Relaxed crystal structures

GeWO5 (I4/mmm), relaxed in r2SCAN+rVV10:
{"group": "I4/mmm", "cell": {"a": 5.073, "c": 15.544}, "sites": [["Ge", "4e", 0, 0, 0.112], ["W", "4e", 0, 0, 0.3819], ["O", "2a", 0, 0, 0], ["O", "2b", 0, 0, 0.5], ["O", "16m", 0.2475, 0.2475, 0.1396]]}

GeWO5 (P21/c), relaxed in r2SCAN+rVV10:
{"group": "P2_1/n", "cell": {"a": 12.341, "b": 4.618, "c": 5.208, "beta": 102.67}, "sites": [["W", "4e", 0.1273, 0.2546, 0.274], ["Ge", "4e", 0.1533, 0.7554, 0.7896], ["O", "4e", -0.0076, 0.0977, 0.2482], ["O", "4e", 0.1074, 0.4416, 0.9686], ["O", "4e", 0.1083, 0.566, 0.4748], ["O", "4e", 0.2995, 0.4277, 0.3732], ["O", "4e", 0.2962, 0.5743, 0.8733]]}

GeWO5 (P4/n), relaxed in r2SCAN+rVV10:
{"group": "P4/n", "origin": 2, "cell": {"a": 6.422, "c": 4.038}, "sites": [["W", "2c", 0.25, 0.25, 0.1885], ["Ge", "2b", 0.25, 0.75, 0.5], ["O", "2c", 0.25, 0.25, 0.7568], ["O", "8g", 0.3123, 0.5346, 0.2589]]}

GeWO5 (P-1), relaxed in r2SCAN+rVV10:
{"group": "P-1", "cell": {"a": 6.606, "b": 4.634, "c": 5.206, "alpha": 90.22, "beta": 102.4, "gamma": 69.03}, "sites": [["W", "2i", 0.2562, 0.1292, 0.2797], ["Ge", "2i", 0.3054, 0.6028, 0.7857], ["O", "2i", 0.986, 0.1071, 0.2451], ["O", "2i", 0.2204, 0.3288, 0.97], ["O", "2i", 0.2098, 0.464, 0.4715], ["O", "2i", 0.5951, 0.1316, 0.3769], ["O", "2i", 0.5954, 0.2796, 0.8733]]}

GeWO5 (Ima2), relaxed in r2SCAN+rVV10:
{"group": "Ima2", "cell": {"a": 12.83, "b": 5.422, "c": 5.33}, "sites": [["W", "4a", 0, 0, 0.035], ["Ge", "4b", 0.25, 0.9124, 0.8824], ["O", "8c", 0.9752, 0.2465, 0.2447], ["O", "8c", 0.141, 0.0839, -0.0295], ["O", "4b", 0.25, 0.8617, 0.559]]}

GeWO5 (Cc), relaxed in r2SCAN+rVV10:
{"group": "Cc", "cell": {"a": 7.679, "b": 7.176, "c": 7.639, "beta": 120.95}, "sites": [["W", "4a", 0, 0.9877, 0.028], ["Ge", "4a", 0.0008, 0.3919, 0.2445], ["O", "4a", 0.0007, 0.9313, 0.2503], ["O", "4a", -0.0263, 0.2493, 0.0463], ["O", "4a", 1.0247, 0.2545, 0.4455], ["O", "4a", 0.215, 0.5298, 0.3391], ["O", "4a", 0.7843, 0.5271, 0.1484]]}

GeWO5 (P-1), relaxed in r2SCAN+rVV10:
{"group": "P-1", "cell": {"a": 30.59, "b": 4.675, "c": 5.226, "alpha": 89.93, "beta": 92.8, "gamma": 85.7}, "sites": [["Ge", "2i", 0.0384, 0.9815, 0.1629], ["Ge", "2i", 0.0388, 0.4809, 0.662], ["Ge", "2i", 0.116, 0.9389, 0.4837], ["Ge", "2i", 0.1154, 0.4449, 0.9925], ["Ge", "2i", 0.1913, 0.9069, 0.8245], ["W", "2i", 0.2027, 0.4143, 0.3219], ["W", "2i", 0.3025, 0.8494, 0.775], ["W", "2i", 0.3244, 0.333, 0.2851], ["W", "2i", 0.426, 0.7833, 0.7553], ["W", "2i", 0.4492, 0.2722, 0.2647], ["O", "2i", 0.0164, 0.1694, 0.8606], ["O", "2i", 0.0162, 0.3147, 0.3607], ["O", "2i", 0.0607, 0.7947, 0.4645], ["O", "2i", 0.0605, 0.6476, 0.965], ["O", "2i", 0.0936, 0.1333, 0.1859], ["O", "2i", 0.094, 0.2781, 0.6863], ["O", "2i", 0.1368, 0.7607, 0.7925], ["O", "2i", 0.1375, 0.6088, 0.2904], ["O", "2i", 0.1722, 0.0952, 0.5094], ["O", "2i", 0.1716, 0.2346, 1.0091], ["O", "2i", 0.2126, 0.713, 0.1124], ["O", "2i", 0.2115, 0.5906, 0.6207], ["O", "2i", 0.2495, 0.0254, 0.7921], ["O", "2i", 0.2551, 0.2308, 0.2937], ["O", "2i", 0.2985, 0.6651, 0.4683], ["O", "2i", 0.2985, 0.5379, 0.9765], ["O", "2i", 0.3298, 0.018, 0.0815], ["O", "2i", 0.33, 0.148, 0.5977], ["O", "2i", 0.373, 0.6765, 0.7674], ["O", "2i", 0.3774, 0.4426, 0.2722], ["O", "2i", 0.422, 0.9741, 0.4463], ["O", "2i", 0.4223, 0.1002, 0.9579], ["O", "2i", 0.4532, 0.5853, 0.061], ["O", "2i", 0.4534, 0.4591, 0.5734], ["O", "2i", 0.4977, 0.8862, 0.7472]]}

GeWO5 (P212121), relaxed in r2SCAN+rVV10:
{"group": "P2_12_12_1", "cell": {"a": 9.432, "b": 8.809, "c": 5.027}, "sites": [["W", "4a", 0.3537, 0.1084, 0.1484], ["Ge", "4a", 0.5284, 0.2941, 0.658], ["O", "4a", 0.2785, 0.9544, 0.35], ["O", "4a", 0.4823, 0.1644, 0.41], ["O", "4a", 0.4151, 0.2734, 0.923], ["O", "4a", 0.4836, 0.9767, 0.9746], ["O", "4a", 0.2052, 0.2388, 0.2587]]}

GeWO5 (P21/c), relaxed in r2SCAN+rVV10:
{"group": "P2_1/c", "cell": {"a": 12.692, "b": 4.533, "c": 5.369, "beta": 103.96}, "sites": [["Ge", "4e", 0.0949, -0.0145, 0.2048], ["W", "4e", 0.3131, 0.0149, 0.6324], ["O", "4e", 0.0401, 0.1948, 0.8901], ["O", "4e", 0.1557, 0.803, 0.5169], ["O", "4e", 0.2309, 0.197, 0.2891], ["O", "4e", 0.3503, 0.7764, 0.9119], ["O", "4e", 0.4251, 0.2259, 0.6534]]}

GeWO5 (P21), relaxed in r2SCAN+rVV10:
{"group": "P2_1", "cell": {"a": 12.332, "b": 4.661, "c": 5.226, "beta": 102.9}, "sites": [["Ge", "2a", 0.0013, 0, 0.7427], ["Ge", "2a", 0.1918, 0.0034, 0.1667], ["W", "2a", 0.2202, 0.5148, 0.676], ["W", "2a", 0.4748, -0.007, 0.234], ["O", "2a", 0.0518, 0.833, 0.0766], ["O", "2a", 0.0538, 0.6783, 0.5763], ["O", "2a", 0.1443, 0.1806, 0.8302], ["O", "2a", 0.1425, 0.3236, 0.3295], ["O", "2a", 0.2442, 0.8206, 0.4783], ["O", "2a", 0.2414, 0.6946, 0.9843], ["O", "2a", 0.3398, 0.1457, 0.1965], ["O", "2a", 0.3535, 0.3585, 0.7031], ["O", "2a", 0.4601, 0.8163, 0.9165], ["O", "2a", 0.4596, 0.6816, 0.4285]]}

GeWO5 (Cc), relaxed in r2SCAN+rVV10:
{"group": "Cc", "cell": {"a": 61.408, "b": 4.76, "c": 5.247, "beta": 93.97}, "sites": [["Ge", "4a", 0.0192, 0.242, 0.163], ["Ge", "4a", 0.9808, 0.2415, 0.8346], ["Ge", "4a", 0.0573, 0.249, 0.5005], ["Ge", "4a", 0.9427, 0.2493, 0.5004], ["Ge", "4a", 0.0964, 0.1828, 0.7895], ["W", "4a", 0.8998, 0.2423, 0.1535], ["W", "4a", 0.1524, 0.2652, 0.7636], ["W", "4a", 0.2147, 0.2345, 0.7556], ["W", "4a", 0.8389, 0.2641, 0.2389], ["W", "4a", 0.7768, 0.2341, 0.2457], ["O", "4a", 0.0068, 0.4247, 0.8713], ["O", "4a", 0.9905, 0.074, 0.1444], ["O", "4a", 0.0288, 0.0751, 0.4726], ["O", "4a", 0.9687, 0.4268, 0.5406], ["O", "4a", 0.045, 0.4323, 0.2033], ["O", "4a", 0.952, 0.0745, 0.8115], ["O", "4a", 0.0668, 0.0587, 0.8009], ["O", "4a", 0.9301, 0.4204, 0.2073], ["O", "4a", 0.0841, 0.4119, 0.5418], ["O", "4a", 0.9136, 0.0753, 0.4912], ["O", "4a", 0.1065, 0.0936, 0.0991], ["O", "4a", 0.8935, 0.4309, 0.8619], ["O", "4a", 0.1255, 0.3774, 0.7619], ["O", "4a", 0.8742, 0.1084, 0.2149], ["O", "4a", 0.1504, 0.065, 0.4442], ["O", "4a", 0.8508, 0.441, 0.532], ["O", "4a", 0.1642, 0.4392, 0.0622], ["O", "4a", 0.8362, 0.0662, 0.9155], ["O", "4a", 0.1879, 0.123, 0.7522], ["O", "4a", 0.8122, 0.3792, 0.2337], ["O", "4a", 0.2122, 0.4348, 0.4356], ["O", "4a", 0.7887, 0.0602, 0.5436], ["O", "4a", 0.2265, 0.0604, 0.0532], ["O", "4a", 0.7743, 0.4355, 0.9267], ["O", "4a", 0.2501, 0.3789, 0.7426]]}

GeWO5 (Pc), no spin, relaxed in r2SCAN+rVV10:
{"group": "Pc", "cell": {"a": 12.571, "b": 5, "c": 5.292, "beta": 106.14}, "sites": [["Ge", "2a", 0, 0.2149, 0], ["Ge", "2a", 0.2012, 0.1772, 0.3816], ["W", "2a", 0.7798, 0.2416, 0.5582], ["W", "2a", 0.4798, 0.2529, 0.5247], ["O", "2a", 0.0371, 0.0736, 0.3334], ["O", "2a", 0.9253, 0.397, 0.7108], ["O", "2a", 0.128, 0.3897, 0.1157], ["O", "2a", 0.8402, 0.0648, 0.9425], ["O", "2a", 0.2357, 0.1078, 0.7191], ["O", "2a", 0.7453, 0.434, 0.2688], ["O", "2a", 0.3386, 0.3533, 0.4246], ["O", "2a", 0.6466, 0.1308, 0.5731], ["O", "2a", 0.4641, 0.0568, 0.1844], ["O", "2a", 0.5262, 0.4515, 0.8212]]}

GeWO5 (P-1), relaxed in r2SCAN+rVV10:
{"group": "P-1", "cell": {"a": 4.667, "b": 5.227, "c": 18.327, "alpha": 86.42, "beta": 82.82, "gamma": 89.89}, "sites": [["Ge", "2i", 0.0298, 0.3569, 0.4362], ["Ge", "2i", 0.4069, 0.4256, 0.6918], ["Ge", "2i", 0.4636, 0.1336, 0.5654], ["W", "2i", 0.0902, 0.0845, 0.2894], ["W", "2i", 0.2118, 0.201, 0.0857], ["W", "2i", 0.311, 0.3028, 0.8786], ["O", "2i", 0.0005, 0.5068, 0.8711], ["O", "2i", 0.0831, 0.2088, 0.7252], ["O", "2i", 0.1186, 0.2492, 0.9965], ["O", "2i", 0.1258, 0.927, 0.601], ["O", "2i", 0.1301, -0.0016, 0.8713], ["O", "2i", 0.1892, 0.6511, 0.471], ["O", "2i", 0.2062, 0.7001, 0.7271], ["O", "2i", 0.2585, 0.3773, 0.3415], ["O", "2i", 0.279, 0.4295, 0.5998], ["O", "2i", 0.2911, 0.1469, 0.2014], ["O", "2i", 0.3375, 0.1509, 0.4718], ["O", "2i", 0.3968, 0.8915, 0.0759], ["O", "2i", 0.3997, 0.8776, 0.3402], ["O", "2i", 0.4706, 0.5933, 0.9238], ["O", "2i", 0.4952, 0.6449, 0.2106]]}
